CsZn4Bi2As (P4/mmm)

This crystal was built from CsZn4P2As (P4/mmm; itself a constructed crystal) by replacing P by Bi.

How was it computed?
VASP relaxed the cell in PBEsol, with PBE PAW potentials (Zn, As, Cs_sv, Bi_d), a 520 eV cutoff, Gaussian smearing of 0.1 eV. That geometry also served for the hybrid HSE06 (VASP). A copy was also relaxed with the machine-learned potential PET-OMat-S and r2SCAN (GPAW).

Computing times, on virtual CPUs of a shared Intel Xeon server
Method | k-points | One run
PBEsol (VASP) | 9×9×4 | not given
r2SCAN (GPAW) | 9×9×4 | 2.1 min on 8 CPUs
MS0 (VASP) | 9×9×4 | not given
HSE06 (VASP) | 8×8×4 | not given
PET-OMat-S | n/a | under 1 s on 1 CPU
One run is the wall time to compute the 8-atom cell from scratch, at fixed geometry with those k-points, plus any analysis of its bands, orbitals and charges, which differs between methods. HSE06 (VASP) takes its exact exchange from every second k-point along each axis.

HSE06 tends to make a metal's bands too wide and its moments too large, so a GGA is often nearer to measurement. The density of states is a broadened average over interpolated bands, and can be 20% or more from the value at the Fermi level itself.

What does the calculation predict?
Property | Method and value
Formation energy (eV/atom) | PBEsol gives −0.094, PET-OMat-S gives −0.131
Volume per atom (Å³) | PBEsol gives 26.49, PET-OMat-S gives 28.87, r2SCAN gives 27.38
Density of states at E_F (states/eV per atom) | PBEsol gives 0.28, HSE06 gives 0.13, r2SCAN gives 0.14
Highest phonon at Γ (cm⁻¹) | PET-OMat-S gives 166

It has no band gap in PBEsol. It has none in HSE06 either.

What is known of its stability?
At 0 K, PBEsol finds it unstable against strain.

Where are the atoms?
The crystal is tetragonal (P4/mmm). Its primitive cell in extended XYZ format, in Å:
8
Lattice="4.4412 0 0 0 4.4412 0 0 0 10.7421" pbc="T T T"
Bi 2.221 2.221 2.308
Bi 2.221 2.221 8.434
Zn 0 2.221 3.923
Zn 0 2.221 6.819
Zn 2.221 0 3.923
Zn 2.221 0 6.819
As 0 0 5.371
Cs 0 0 0